Relaxed crystal structures

ScPt3 (Pm-3m), relaxed in MS2:
{"group": "Pm-3m", "cell": {"a": 3.952}, "sites": [["Pt", "3c", 0, 0.5, 0.5], ["Sc", "1a", 0, 0, 0]]}
